Relaxed structures from a DFT study of Hf on Al's site at the 1/2⟨110⟩ edge dislocation in Al (Fm-3m)

They can include metastable forms and reference structures, such as a clean host or a free molecule. Learned potentials proposed many of the starting structures, and made any amorphous part.

The defect in the dipole's cell (Al743Hf), relaxed in PBEsol with the first 506 atoms held:
744
Lattice="44.2214 0 0 0.0733 27.8419 2.4589 0 0 9.8355" pbc="T T T"
Al 5.705 1.381 0.748
Al 17.616 1.38 0.744
Al 8.663 1.494 0.717
Al 11.652 1.538 0.703
Al 14.649 1.497 0.713
Al 26.454 0.918 0.82
Al 23.516 1.069 0.798
Al 2.763 1.239 0.775
Al 20.571 1.227 0.774
Al 29.549 7.71 0.784
Al 32.38 7.662 0.786
Al 35.214 7.672 0.785
Al 38.047 7.735 0.78
Al 26.724 7.805 0.781
Al 40.875 7.838 0.775
Al 23.913 7.932 0.781
Al 43.688 7.966 0.775
Al 2.254 8.104 0.787
Al 21.132 8.079 0.795
Al 18.395 8.247 0.841
Al 4.997 8.258 0.827
Al 7.69 8.405 0.917
Al 15.707 8.394 0.939
Al 10.361 8.413 1.019
Al 13.035 8.398 1.031
Al 7.086 3.719 1.524
Al 16.238 3.718 1.517
Al 10.112 3.793 1.476
Al 13.195 3.79 1.47
Al 27.994 3.139 1.628
Al 25.085 3.265 1.61
Al 42.499 3.298 1.605
Al 1.188 3.435 1.587
Al 22.164 3.411 1.589
Al 4.118 3.578 1.564
Al 19.221 3.568 1.561
Al 30.992 10.008 1.591
Al 33.796 9.988 1.591
Al 36.602 10.023 1.591
Al 28.193 10.083 1.593
Al 39.405 10.11 1.591
Al 25.406 10.202 1.598
Al 42.198 10.234 1.595
Al 0.751 10.38 1.605
Al 22.637 10.352 1.61
Al 3.505 10.539 1.625
Al 19.889 10.521 1.634
Al 22.864 17.443 1.628
Al 3.306 17.599 1.646
Al 20.097 17.596 1.641
Al 6.101 17.719 1.649
Al 17.312 17.719 1.646
Al 8.904 17.8 1.65
Al 11.71 17.828 1.65
Al 14.514 17.8 1.649
Al 6.241 10.697 1.658
Al 17.155 10.689 1.668
Al 8.977 10.79 1.696
Al 11.7 10.8 1.716
Al 14.421 10.78 1.704
Al 11.655 6.036 2.095
Al 8.524 6.027 2.199
Al 14.783 6.018 2.173
Al 5.454 5.922 2.335
Al 17.883 5.912 2.322
Al 32.364 5.342 2.441
Al 29.497 5.393 2.436
Al 35.23 5.352 2.439
Al 38.097 5.42 2.431
Al 26.625 5.492 2.425
Al 40.967 5.527 2.42
Al 23.745 5.62 2.411
Al 43.842 5.652 2.407
Al 2.512 5.784 2.388
Al 20.845 5.761 2.386
Al 26.855 12.482 2.41
Al 24.095 12.63 2.425
Al 43.51 12.657 2.426
Al 2.047 12.819 2.445
Al 21.346 12.799 2.448
Al 1.468 26.739 2.443
Al 22.008 26.727 2.445
Al 4.394 26.88 2.424
Al 19.069 26.879 2.423
Al 7.321 27.003 2.404
Al 16.133 27.007 2.401
Al 4.802 12.976 2.467
Al 18.598 12.964 2.473
Al 7.563 13.094 2.491
Al 10.326 13.146 2.512
Al 13.083 13.143 2.515
Al 15.841 13.085 2.497
Al 21.592 19.866 2.459
Al 4.633 19.992 2.464
Al 18.784 19.995 2.46
Al 7.463 20.091 2.46
Al 10.297 20.148 2.455
Al 13.13 20.15 2.454
Al 15.961 20.096 2.456
Al 24.955 26.569 2.469
Al 22.045 1.147 3.245
Al 1.297 1.166 3.244
Al 4.233 1.311 3.221
Al 19.095 1.305 3.219
Al 7.181 1.444 3.191
Al 16.135 1.446 3.186
Al 10.153 1.526 3.166
Al 13.155 1.528 3.164
Al 30.964 7.679 3.245
Al 33.797 7.66 3.245
Al 36.631 7.697 3.241
Al 28.135 7.753 3.241
Al 39.463 7.782 3.236
Al 25.316 7.866 3.239
Al 42.284 7.9 3.233
Al 0.865 8.034 3.237
Al 22.517 8.003 3.244
Al 25.527 14.91 3.235
Al 24.986 0.992 3.268
Al 3.632 8.179 3.261
Al 19.757 8.16 3.271
Al 6.349 8.34 3.325
Al 17.047 8.333 3.343
Al 0.611 15.098 3.266
Al 22.78 15.08 3.26
Al 20.027 15.244 3.281
Al 3.373 15.255 3.282
Al 6.145 15.385 3.292
Al 17.263 15.379 3.293
Al 8.927 15.467 3.3
Al 11.709 15.494 3.305
Al 14.488 15.464 3.302
Al 23.22 22.108 3.301
Al 3.112 22.243 3.283
Al 20.329 22.245 3.282
Al 5.983 22.359 3.272
Al 8.851 22.444 3.263
Al 14.583 22.448 3.261
Al 17.453 22.364 3.269
Al 11.717 22.477 3.258
Al 9.027 8.428 3.433
Al 11.697 8.394 3.499
Al 14.37 8.41 3.452
Al 11.652 3.796 3.923
Al 2.65 3.506 4.036
Al 20.697 3.488 4.035
Al 17.735 3.647 4
Al 5.596 3.651 4.005
Al 8.59 3.769 3.958
Al 14.726 3.768 3.95
Al 32.394 9.991 4.05
Al 35.199 9.999 4.049
Al 38.005 10.061 4.05
Al 26.541 3.199 4.078
Al 23.627 3.337 4.059
Al 43.952 3.366 4.055
Al 29.592 10.04 4.051
Al 26.798 10.138 4.054
Al 40.803 10.168 4.051
Al 24.019 10.274 4.062
Al 43.587 10.305 4.057
Al 21.261 10.434 4.079
Al 2.13 10.458 4.072
Al 4.874 10.62 4.099
Al 18.521 10.609 4.109
Al 15.787 10.747 4.146
Al 7.609 10.757 4.136
Al 24.239 17.359 4.075
Al 1.915 17.529 4.102
Al 21.483 17.522 4.095
Al 4.702 17.663 4.107
Al 18.706 17.662 4.103
Al 7.502 17.765 4.108
Al 10.307 17.821 4.109
Al 13.113 17.821 4.108
Al 15.914 17.766 4.107
Al 21.895 24.46 4.102
Al 4.472 24.598 4.084
Al 18.979 24.6 4.082
Al 7.372 24.71 4.068
Al 16.072 24.715 4.065
Al 10.271 24.779 4.057
Al 13.17 24.782 4.056
Al 10.341 10.801 4.169
Al 13.059 10.794 4.173
Al 10.096 6.039 4.586
Al 13.213 6.032 4.57
Al 6.968 5.985 4.738
Al 16.353 5.978 4.715
Al 19.376 5.836 4.822
Al 3.973 5.853 4.828
Al 11.724 27.094 4.846
Al 33.797 5.339 4.899
Al 28.062 5.438 4.89
Al 30.931 5.361 4.898
Al 36.663 5.38 4.894
Al 39.532 5.47 4.885
Al 25.187 5.554 4.878
Al 42.403 5.588 4.873
Al 1.063 5.718 4.858
Al 22.299 5.689 4.859
Al 28.239 12.423 4.863
Al 25.473 12.552 4.875
Al 0.669 12.738 4.894
Al 22.72 12.714 4.894
Al 3.424 12.899 4.914
Al 19.973 12.884 4.919
Al 6.181 13.042 4.938
Al 17.221 13.032 4.944
Al 22.986 19.793 4.912
Al 3.223 19.931 4.925
Al 20.191 19.933 4.919
Al 6.047 20.046 4.921
Al 17.374 20.05 4.917
Al 8.88 20.126 4.916
Al 14.546 20.129 4.914
Al 11.713 20.156 4.913
Al 23.481 26.648 4.915
Al 2.931 26.811 4.892
Al 20.538 26.804 4.893
Al 5.857 26.946 4.872
Al 17.601 26.947 4.871
Al 8.787 27.05 4.854
Al 14.664 27.054 4.852
Al 8.945 13.128 4.961
Al 14.462 13.121 4.967
Al 11.705 13.151 4.976
Al 8.663 1.494 5.635
Al 11.652 1.538 5.621
Al 14.649 1.497 5.631
Al 26.454 0.919 5.738
Al 23.516 1.069 5.716
Al 2.763 1.239 5.692
Al 20.571 1.227 5.692
Al 5.705 1.381 5.666
Al 17.616 1.38 5.662
Al 29.549 7.71 5.702
Al 32.38 7.662 5.704
Al 35.214 7.672 5.702
Al 38.047 7.735 5.698
Al 26.724 7.805 5.698
Al 40.875 7.838 5.693
Al 23.913 7.932 5.698
Al 43.688 7.966 5.693
Al 2.254 8.104 5.704
Al 21.132 8.079 5.712
Al 4.997 8.258 5.745
Al 24.154 14.994 5.707
Al 1.99 15.178 5.734
Al 21.405 15.164 5.73
Al 4.758 15.325 5.746
Al 18.647 15.317 5.747
Al 21.772 22.178 5.749
Al 4.548 22.304 5.736
Al 18.89 22.308 5.734
Al 7.418 22.407 5.726
Al 16.018 22.412 5.723
Al 10.284 22.468 5.719
Al 13.15 22.47 5.718
Al 18.395 8.247 5.759
Al 7.69 8.405 5.835
Al 7.536 15.433 5.756
Al 15.876 15.428 5.757
Al 10.318 15.488 5.762
Al 13.099 15.486 5.763
Al 10.361 8.413 5.937
Al 13.035 8.397 5.948
Al 15.707 8.394 5.856
Al 7.086 3.719 6.442
Al 16.238 3.718 6.435
Al 10.112 3.792 6.393
Al 13.195 3.789 6.388
Al 27.994 3.139 6.546
Al 25.085 3.265 6.528
Al 42.499 3.298 6.522
Al 1.188 3.435 6.505
Al 22.164 3.411 6.507
Al 4.118 3.578 6.481
Al 19.221 3.568 6.479
Al 30.992 10.008 6.509
Al 33.796 9.988 6.508
Al 36.602 10.023 6.508
Al 28.193 10.083 6.511
Al 39.405 10.11 6.509
Al 25.406 10.202 6.516
Al 42.198 10.234 6.512
Al 0.751 10.38 6.522
Al 22.637 10.352 6.528
Al 3.505 10.539 6.543
Al 22.864 17.443 6.545
Al 20.435 24.532 6.55
Al 5.922 24.658 6.534
Al 17.525 24.662 6.532
Al 8.822 24.752 6.52
Al 11.72 24.79 6.514
Al 14.621 24.756 6.518
Al 19.889 10.521 6.552
Al 6.241 10.697 6.576
Al 17.155 10.689 6.586
Al 8.977 10.79 6.614
Al 11.7 10.8 6.634
Al 14.421 10.78 6.622
Al 3.306 17.599 6.564
Al 20.097 17.596 6.559
Al 6.101 17.719 6.567
Al 17.312 17.719 6.564
Al 8.904 17.8 6.567
Al 11.71 17.828 6.567
Al 14.514 17.8 6.566
Al 23.359 24.385 6.572
Al 3.02 24.534 6.551
Al 11.655 6.036 7.013
Al 8.525 6.027 7.116
Al 14.782 6.018 7.09
Al 17.883 5.912 7.24
Al 38.097 5.42 7.349
Al 26.625 5.492 7.343
Al 40.967 5.527 7.338
Al 23.745 5.62 7.328
Al 43.842 5.652 7.325
Al 2.512 5.784 7.306
Al 20.845 5.761 7.304
Al 5.454 5.922 7.253
Al 26.855 12.481 7.327
Al 24.095 12.63 7.343
Al 43.51 12.657 7.344
Al 4.394 26.88 7.342
Al 19.069 26.879 7.341
Al 7.321 27.003 7.321
Al 16.133 27.007 7.319
Al 10.255 27.081 7.307
Al 13.195 27.084 7.307
Al 32.364 5.342 7.358
Al 29.497 5.393 7.354
Al 35.23 5.352 7.356
Al 2.047 12.819 7.362
Al 21.346 12.799 7.365
Al 4.802 12.976 7.385
Al 18.598 12.964 7.391
Al 7.563 13.094 7.408
Al 10.326 13.146 7.43
Al 13.083 13.143 7.433
Al 15.841 13.085 7.415
Al 21.592 19.866 7.376
Al 4.633 19.992 7.382
Al 18.784 19.995 7.377
Al 7.463 20.091 7.377
Al 10.297 20.148 7.373
Al 13.13 20.15 7.372
Al 15.961 20.096 7.374
Al 24.955 26.569 7.387
Al 1.468 26.739 7.361
Al 22.008 26.727 7.363
Al 4.233 1.311 8.139
Al 19.095 1.305 8.136
Al 7.181 1.444 8.108
Al 16.135 1.446 8.104
Al 10.153 1.526 8.083
Al 13.154 1.528 8.081
Al 24.986 0.992 8.185
Al 22.045 1.147 8.163
Al 1.297 1.166 8.161
Al 30.964 7.68 8.162
Al 33.797 7.66 8.162
Al 36.631 7.697 8.159
Al 28.135 7.753 8.158
Al 39.463 7.782 8.153
Al 25.316 7.866 8.156
Al 42.284 7.9 8.15
Al 0.865 8.034 8.155
Al 22.518 8.003 8.161
Al 3.632 8.179 8.178
Al 19.757 8.159 8.188
Al 6.349 8.34 8.242
Al 25.527 14.91 8.153
Al 0.611 15.098 8.184
Al 22.78 15.08 8.178
Al 20.027 15.244 8.198
Al 3.373 15.255 8.199
Al 6.145 15.385 8.21
Al 17.263 15.379 8.211
Al 8.927 15.467 8.218
Al 11.709 15.494 8.223
Al 14.488 15.464 8.22
Al 23.22 22.108 8.219
Al 3.112 22.243 8.201
Al 20.329 22.245 8.2
Al 5.983 22.359 8.19
Al 8.851 22.444 8.18
Al 14.583 22.448 8.178
Al 17.453 22.364 8.187
Al 11.717 22.477 8.176
Al 17.047 8.334 8.26
Al 9.026 8.428 8.35
Al 11.697 8.394 8.416
Al 14.37 8.41 8.369
Al 11.652 3.796 8.841
Al 17.735 3.647 8.917
Al 5.597 3.651 8.922
Al 8.59 3.769 8.875
Al 14.726 3.768 8.867
Al 26.541 3.199 8.996
Al 23.627 3.337 8.976
Al 43.952 3.366 8.972
Al 2.649 3.506 8.953
Al 20.697 3.488 8.953
Al 29.592 10.04 8.968
Al 32.394 9.991 8.967
Al 35.199 9.999 8.967
Al 26.798 10.138 8.971
Al 38.005 10.061 8.967
Al 40.803 10.168 8.969
Al 24.019 10.274 8.979
Al 43.587 10.305 8.975
Al 21.261 10.434 8.996
Al 2.13 10.458 8.99
Al 4.874 10.62 9.017
Al 18.522 10.609 9.026
Al 24.239 17.359 8.993
Al 1.915 17.529 9.019
Al 21.483 17.522 9.012
Al 4.702 17.663 9.024
Al 18.706 17.662 9.021
Al 7.502 17.765 9.025
Al 10.307 17.821 9.026
Al 13.113 17.821 9.025
Al 15.914 17.766 9.024
Al 21.895 24.46 9.019
Al 4.472 24.598 9.001
Al 18.979 24.6 8.999
Al 7.372 24.71 8.985
Al 16.072 24.715 8.983
Al 10.271 24.779 8.975
Al 13.17 24.782 8.974
Al 15.787 10.747 9.063
Al 7.609 10.757 9.053
Al 10.341 10.801 9.086
Al 13.059 10.794 9.09
Al 10.095 6.039 9.503
Al 13.213 6.032 9.488
Al 16.352 5.978 9.631
Al 19.376 5.836 9.739
Al 3.973 5.853 9.745
Al 6.968 5.985 9.654
Al 33.797 5.339 9.816
Al 28.062 5.438 9.807
Al 30.931 5.361 9.815
Al 36.663 5.38 9.811
Al 39.532 5.47 9.802
Al 25.187 5.554 9.795
Al 42.403 5.588 9.79
Al 1.063 5.718 9.775
Al 22.299 5.689 9.777
Al 28.239 12.423 9.78
Al 25.473 12.552 9.792
Al 0.669 12.738 9.811
Al 22.72 12.714 9.812
Al 3.424 12.899 9.832
Al 19.973 12.884 9.837
Al 22.986 19.793 9.829
Al 3.223 19.932 9.842
Al 20.191 19.933 9.836
Al 6.047 20.046 9.838
Al 17.374 20.05 9.834
Al 8.88 20.126 9.833
Al 14.546 20.129 9.831
Al 11.713 20.156 9.83
Al 23.481 26.648 9.833
Al 2.931 26.811 9.81
Al 20.538 26.804 9.81
Al 5.857 26.946 9.79
Al 17.601 26.948 9.788
Al 8.787 27.05 9.771
Al 11.724 27.094 9.764
Al 14.664 27.054 9.77
Al 6.181 13.042 9.855
Al 17.221 13.032 9.861
Al 8.945 13.128 9.878
Al 14.462 13.122 9.884
Al 11.705 13.151 9.893
Al 24.154 14.994 10.624
Al 21.405 15.164 10.648
Al 7.418 22.407 10.643
Al 16.018 22.412 10.64
Al 10.284 22.468 10.636
Al 13.15 22.47 10.635
Al 1.99 15.178 10.651
Al 4.758 15.325 10.664
Al 18.647 15.317 10.664
Al 7.536 15.433 10.673
Al 15.876 15.428 10.674
Al 10.318 15.488 10.68
Al 13.099 15.486 10.681
Al 21.772 22.178 10.667
Al 4.548 22.304 10.654
Al 18.89 22.308 10.651
Al 17.525 24.662 11.449
Al 8.822 24.751 11.437
Al 11.72 24.79 11.431
Al 14.621 24.756 11.435
Al 23.359 24.385 11.489
Al 3.02 24.534 11.468
Al 20.435 24.532 11.468
Al 5.922 24.658 11.452
Al 10.255 27.081 12.225
Al 13.195 27.084 12.224
Al 29.394 0.79 0.845
Al 38.206 0.829 0.843
Al 41.134 0.958 0.818
Al 44.058 1.095 0.796
Al 32.335 0.722 0.86
Al 35.275 0.74 0.857
Al 31.06 17.022 1.523
Al 33.771 16.973 1.518
Al 33.8 3.025 1.647
Al 30.899 3.05 1.641
Al 36.697 3.073 1.641
Al 39.599 3.175 1.623
Al 36.52 17.031 1.551
Al 28.334 17.106 1.557
Al 39.247 17.153 1.6
Al 25.605 17.269 1.598
Al 41.986 17.307 1.626
Al 0.526 17.455 1.641
Al 35.062 19.283 2.163
Al 32.403 19.403 2.165
Al 29.75 19.417 2.252
Al 32.404 12.321 2.394
Al 35.186 12.332 2.4
Al 29.626 12.377 2.397
Al 37.967 12.389 2.407
Al 40.745 12.511 2.413
Al 27.083 19.54 2.376
Al 37.703 19.498 2.399
Al 40.444 19.599 2.445
Al 24.363 19.718 2.439
Al 43.232 19.728 2.461
Al 1.812 19.866 2.466
Al 30.885 26.307 2.529
Al 33.894 26.281 2.536
Al 36.881 26.339 2.523
Al 27.921 26.411 2.499
Al 39.842 26.467 2.493
Al 42.767 26.599 2.467
Al 31.035 14.688 3.183
Al 33.788 14.663 3.186
Al 36.557 14.7 3.206
Al 28.278 14.769 3.207
Al 39.319 14.789 3.227
Al 42.076 14.939 3.246
Al 30.865 0.746 3.308
Al 33.802 0.726 3.319
Al 27.929 0.844 3.289
Al 36.746 0.786 3.311
Al 39.67 0.892 3.285
Al 42.594 1.024 3.265
Al 26.161 21.96 3.344
Al 41.567 21.984 3.326
Al 0.233 22.113 3.299
Al 38.55 21.881 3.431
Hf 35.523 21.674 3.53
Al 29.196 21.826 3.46
Al 32.467 21.791 3.556
Al 32.438 17.035 3.974
Al 35.148 16.987 4.003
Al 29.712 17.066 3.994
Al 37.886 17.084 4.028
Al 26.973 17.183 4.038
Al 32.348 3.033 4.103
Al 35.248 3.047 4.101
Al 29.447 3.086 4.095
Al 38.15 3.125 4.09
Al 41.049 3.236 4.073
Al 40.621 17.219 4.071
Al 43.365 17.38 4.092
Al 39.934 24.188 4.148
Al 24.834 24.305 4.125
Al 42.88 24.331 4.125
Al 1.567 24.466 4.1
Al 30.872 24.014 4.194
Al 33.953 24.035 4.239
Al 27.802 24.15 4.165
Al 36.953 24.079 4.212
Al 31.131 19.443 4.643
Al 33.819 19.44 4.635
Al 36.481 19.321 4.836
Al 28.443 19.465 4.777
Al 31.013 12.343 4.853
Al 33.794 12.317 4.854
Al 36.577 12.355 4.859
Al 39.36 12.442 4.868
Al 42.129 12.582 4.878
Al 39.158 19.489 4.88
Al 25.739 19.633 4.873
Al 41.864 19.661 4.916
Al 0.415 19.801 4.924
Al 26.434 26.49 4.941
Al 41.297 26.525 4.94
Al 44.23 26.669 4.912
Al 29.411 26.339 4.976
Al 32.395 26.275 4.995
Al 35.392 26.316 5.014
Al 38.357 26.396 4.967
Al 32.413 14.665 5.638
Al 41.134 0.958 5.732
Al 44.057 1.094 5.712
Al 29.66 14.725 5.65
Al 35.172 14.662 5.655
Al 37.938 14.727 5.674
Al 26.902 14.833 5.679
Al 40.697 14.862 5.695
Al 43.453 15.019 5.718
Al 1.674 22.178 5.748
Al 32.335 0.73 5.773
Al 29.395 0.789 5.759
Al 35.274 0.753 5.78
Al 38.208 0.837 5.757
Al 40.082 21.912 5.811
Al 24.684 22.035 5.774
Al 43.012 22.051 5.774
Al 27.674 21.885 5.857
Al 30.845 21.806 5.981
Al 37.069 21.79 5.957
Al 33.987 21.78 6.074
Al 31.081 17.049 6.432
Al 33.792 17.001 6.438
Al 39.601 3.177 6.541
Al 36.518 16.998 6.48
Al 28.348 17.115 6.473
Al 39.256 17.134 6.518
Al 25.61 17.272 6.516
Al 41.994 17.298 6.545
Al 33.799 3.029 6.563
Al 30.897 3.051 6.559
Al 36.699 3.077 6.556
Al 0.528 17.456 6.556
Al 29.333 24.067 6.631
Al 38.445 24.128 6.643
Al 26.311 24.226 6.602
Al 41.401 24.254 6.586
Al 0.115 24.398 6.572
Al 32.417 24.019 6.7
Al 35.465 24.048 6.713
Al 32.463 19.45 7.076
Al 35.12 19.342 7.201
Al 29.787 19.434 7.16
Al 32.404 12.323 7.311
Al 35.186 12.328 7.316
Al 29.625 12.376 7.315
Al 37.969 12.391 7.323
Al 40.745 12.509 7.332
Al 37.806 19.417 7.29
Al 27.097 19.545 7.288
Al 40.498 19.578 7.369
Al 24.368 19.717 7.356
Al 43.245 19.731 7.382
Al 1.817 19.866 7.385
Al 30.898 26.298 7.443
Al 27.92 26.408 7.416
Al 39.831 26.461 7.406
Al 42.765 26.595 7.381
Al 33.897 26.293 7.475
Al 36.878 26.358 7.46
Al 31.033 14.684 8.096
Al 33.79 14.656 8.099
Al 36.557 14.682 8.127
Al 28.279 14.769 8.121
Al 39.319 14.788 8.146
Al 33.807 0.729 8.237
Al 27.926 0.849 8.208
Al 30.863 0.751 8.229
Al 36.74 0.786 8.229
Al 39.674 0.896 8.205
Al 42.596 1.026 8.182
Al 42.073 14.941 8.17
Al 0.239 22.113 8.218
Al 38.605 21.854 8.317
Al 26.158 21.958 8.259
Al 41.555 21.984 8.251
Al 29.231 21.823 8.385
Al 35.508 21.777 8.45
Al 32.363 21.785 8.511
Al 32.424 17.009 8.894
Al 35.146 16.988 8.903
Al 29.708 17.062 8.91
Al 32.35 3.031 9.022
Al 35.249 3.044 9.021
Al 29.448 3.087 9.014
Al 38.147 3.122 9.009
Al 41.051 3.237 8.992
Al 37.883 17.067 8.956
Al 26.975 17.183 8.953
Al 40.618 17.226 8.992
Al 43.368 17.382 9.01
Al 24.83 24.306 9.043
Al 42.877 24.329 9.038
Al 1.572 24.466 9.021
Al 30.83 24.036 9.127
Al 27.811 24.141 9.077
Al 36.97 24.083 9.143
Al 39.948 24.196 9.063
Al 33.921 24.028 9.18
Al 31.086 19.418 9.572
Al 33.753 19.386 9.558
Al 36.44 19.365 9.658
Al 28.422 19.459 9.69
Al 31.013 12.341 9.769
Al 33.795 12.315 9.771
Al 36.578 12.348 9.779
Al 39.359 12.447 9.787
Al 42.129 12.583 9.796
Al 39.105 19.518 9.816
Al 25.732 19.633 9.79
Al 41.843 19.666 9.841
Al 0.411 19.798 9.843
Al 44.233 26.669 9.831
Al 32.383 26.294 9.913
Al 35.393 26.309 9.922
Al 29.397 26.352 9.889
Al 38.368 26.41 9.888
Al 26.435 26.487 9.86
Al 41.308 26.534 9.85
Al 29.652 14.714 10.567
Al 32.408 14.653 10.551
Al 35.174 14.661 10.574
Al 37.939 14.727 10.596
Al 26.899 14.831 10.595
Al 40.694 14.87 10.618
Al 43.45 15.023 10.636
Al 24.683 22.037 10.694
Al 43.011 22.047 10.685
Al 1.673 22.177 10.668
Al 37.047 21.82 10.813
Al 27.662 21.879 10.761
Al 40.062 21.931 10.753
Al 33.944 21.759 10.928
Al 30.845 21.786 10.954
Al 38.481 24.142 11.543
Al 26.314 24.224 11.515
Al 41.423 24.266 11.51
Al 0.115 24.396 11.487
Al 32.364 24.041 11.587
Al 35.451 24.021 11.622
Al 29.314 24.072 11.561
